Relaxed structures: Fm-3m Pd(111) on Pnma IrGe(011)

12 cells of Pd(111) on 2 of IrGe(011), with [10-1] along [100]; the film is strained by +0.9% and +0.4% in the plane and −0.4% along its normal. The learned potential PET-MAD placed the film on the substrate, for up to three pairs of terminations. DFT then relaxed up to 6 Å on each side of the interface, with the rest of the substrate held and the rest of the film rigid, and the same atoms of each slab alone.

The interface (Ge32Ir32Pd72), relaxed in r2SCAN+rVV10:
136
Lattice="5.5598 0 0 0 14.3844 0 0 0 38.4" pbc="T T F"
Ge 1.787 0.147 7.28
Ge 0.987 3.742 7.284
Ge 1.787 7.339 7.28
Ge 0.987 10.934 7.284
Ir 2.807 2.227 8.014
Ir 5.53 5.827 8.013
Ir 2.807 9.419 8.014
Ir 5.53 13.019 8.013
Ir 0.039 1.685 8.179
Ir 2.739 5.284 8.174
Ir 0.039 8.877 8.179
Ir 2.739 12.476 8.174
Ge 3.849 0.164 9.061
Ge 4.484 3.762 9.059
Ge 3.849 7.356 9.061
Ge 4.484 10.954 9.059
Ge 1.672 1.913 10.141
Ge 1.108 5.513 10.139
Ge 1.672 9.105 10.141
Ge 1.108 12.705 10.139
Ir 5.558 0.345 11.036
Ir 2.778 3.94 11.035
Ir 5.558 7.537 11.036
Ir 2.778 11.132 11.035
Ir 5.553 3.509 11.291
Ir 2.785 7.103 11.295
Ir 5.553 10.701 11.291
Ir 2.785 14.295 11.295
Ge 3.842 1.949 12.178
Ge 4.497 5.545 12.178
Ge 3.842 9.141 12.178
Ge 4.497 12.737 12.178
Ge 1.047 0.123 13.232
Ge 1.69 3.672 13.238
Ge 1.061 7.27 13.233
Ge 1.706 10.89 13.22
Ir 2.786 5.717 14.107
Ir 5.554 9.324 14.091
Ir 2.797 12.953 14.101
Ir 5.546 2.133 14.191
Ir 2.773 1.67 14.412
Ir 5.553 5.293 14.419
Ir 2.778 8.88 14.439
Ir 0.023 12.534 14.376
Ge 3.887 10.956 15.155
Ge 3.835 3.727 15.309
Ge 4.451 0.121 15.397
Ge 4.45 7.307 15.354
Ge 1.732 5.564 16.319
Ge 1.048 9.034 16.261
Ge 1.698 12.747 16.303
Ge 1.079 1.861 16.38
Ir 5.531 11.198 17.059
Ir 5.54 3.983 17.232
Ir 2.718 10.538 17.227
Ir 2.723 0.305 17.408
Ir 2.827 7.601 17.385
Ir 2.656 3.519 17.478
Ir 0.149 7.1 17.49
Ir 0.006 14.245 17.615
Ge 4.432 1.987 18.165
Ge 3.888 5.563 18.211
Ge 4.654 9.239 18.164
Ge 3.745 12.533 18.166
Pd 1.097 8.727 19.741
Pd 1.223 3.956 19.812
Pd 1.418 13.52 19.841
Pd 2.603 11.105 19.928
Pd 5.408 11.152 19.851
Pd 2.712 1.567 19.956
Pd 4.045 3.904 20.003
Pd 2.473 6.369 19.982
Pd 0.07 1.501 20.106
Pd 5.326 6.339 20.091
Pd 4.175 13.646 20.149
Pd 3.822 8.678 20.225
Pd 2.63 4.745 22.203
Pd 5.436 4.712 22.244
Pd 5.367 9.551 22.225
Pd 3.997 11.921 22.238
Pd 1.205 11.96 22.175
Pd 4.077 2.334 22.277
Pd 1.319 2.378 22.263
Pd 1.202 7.177 22.257
Pd 2.516 9.571 22.283
Pd 2.644 14.345 22.26
Pd 5.478 14.33 22.338
Pd 3.979 7.103 22.352
Pd 4.021 0.748 24.505
Pd 1.255 0.766 24.515
Pd 5.435 3.146 24.493
Pd 2.654 3.159 24.485
Pd 4.031 5.525 24.502
Pd 1.253 5.551 24.471
Pd 2.61 7.956 24.508
Pd 5.399 7.958 24.507
Pd 3.989 10.341 24.475
Pd 1.2 10.363 24.48
Pd 2.604 12.736 24.472
Pd 5.389 12.726 24.492
Pd 2.627 1.561 26.715
Pd 5.407 1.561 26.715
Pd 1.237 3.959 26.715
Pd 4.017 3.959 26.715
Pd 2.627 6.356 26.715
Pd 5.407 6.356 26.715
Pd 1.237 8.754 26.715
Pd 4.017 8.754 26.715
Pd 2.627 11.151 26.715
Pd 5.407 11.151 26.715
Pd 1.237 13.548 26.715
Pd 4.017 13.548 26.715
Pd 1.238 2.361 28.928
Pd 4.018 2.361 28.928
Pd 2.628 4.759 28.928
Pd 5.407 4.759 28.928
Pd 1.238 7.156 28.928
Pd 4.018 7.156 28.928
Pd 2.628 9.554 28.928
Pd 5.407 9.554 28.928
Pd 1.238 11.951 28.928
Pd 4.018 11.951 28.928
Pd 2.628 14.348 28.928
Pd 5.407 14.348 28.928
Pd 1.239 0.759 31.168
Pd 4.019 0.759 31.168
Pd 2.629 3.156 31.168
Pd 5.409 3.156 31.168
Pd 1.239 5.554 31.168
Pd 4.019 5.554 31.168
Pd 2.629 7.951 31.168
Pd 5.409 7.951 31.168
Pd 1.239 10.349 31.168
Pd 4.019 10.349 31.168
Pd 2.629 12.746 31.168
Pd 5.409 12.746 31.168

The strained slab of Fm-3m Pd(111) alone (Pd72), relaxed in r2SCAN+rVV10:
72
Lattice="5.5598 0 0 0 14.3844 0 0 0 25.6" pbc="T T F"
Pd 2.62 1.586 7.244
Pd 5.4 1.586 7.244
Pd 1.233 3.982 7.244
Pd 4.013 3.98 7.245
Pd 2.626 6.379 7.247
Pd 5.404 6.38 7.248
Pd 1.234 8.779 7.246
Pd 4.014 8.776 7.248
Pd 2.622 11.175 7.244
Pd 5.4 11.175 7.245
Pd 1.229 13.572 7.243
Pd 4.01 13.573 7.243
Pd 1.229 2.377 9.484
Pd 4.009 2.377 9.486
Pd 2.62 4.774 9.483
Pd 5.4 4.773 9.486
Pd 1.233 7.174 9.484
Pd 4.013 7.173 9.488
Pd 2.626 9.572 9.486
Pd 5.405 9.571 9.488
Pd 1.233 11.968 9.483
Pd 4.013 11.968 9.485
Pd 2.621 14.365 9.484
Pd 5.401 14.363 9.484
Pd 1.232 0.775 11.694
Pd 4.013 0.775 11.694
Pd 2.621 3.173 11.693
Pd 5.401 3.172 11.694
Pd 1.23 5.571 11.693
Pd 4.011 5.569 11.694
Pd 2.621 7.969 11.695
Pd 5.403 7.968 11.695
Pd 1.234 10.367 11.694
Pd 4.013 10.366 11.694
Pd 2.623 12.763 11.693
Pd 5.403 12.763 11.694
Pd 2.622 1.571 13.904
Pd 5.402 1.571 13.904
Pd 1.232 3.969 13.904
Pd 4.012 3.969 13.904
Pd 2.622 6.366 13.904
Pd 5.402 6.366 13.904
Pd 1.232 8.763 13.904
Pd 4.012 8.763 13.904
Pd 2.622 11.161 13.904
Pd 5.402 11.161 13.904
Pd 1.232 13.558 13.904
Pd 4.012 13.558 13.904
Pd 1.233 2.371 16.117
Pd 4.013 2.371 16.117
Pd 2.623 4.769 16.117
Pd 5.403 4.769 16.117
Pd 1.233 7.166 16.117
Pd 4.013 7.166 16.117
Pd 2.623 9.564 16.117
Pd 5.403 9.564 16.117
Pd 1.233 11.961 16.117
Pd 4.013 11.961 16.117
Pd 2.623 14.358 16.117
Pd 5.403 14.358 16.117
Pd 1.235 0.769 18.357
Pd 4.015 0.769 18.357
Pd 2.625 3.166 18.357
Pd 5.405 3.166 18.357
Pd 1.235 5.564 18.357
Pd 4.015 5.564 18.357
Pd 2.625 7.961 18.357
Pd 5.405 7.961 18.357
Pd 1.235 10.358 18.357
Pd 4.015 10.358 18.357
Pd 2.625 12.756 18.357
Pd 5.405 12.756 18.357
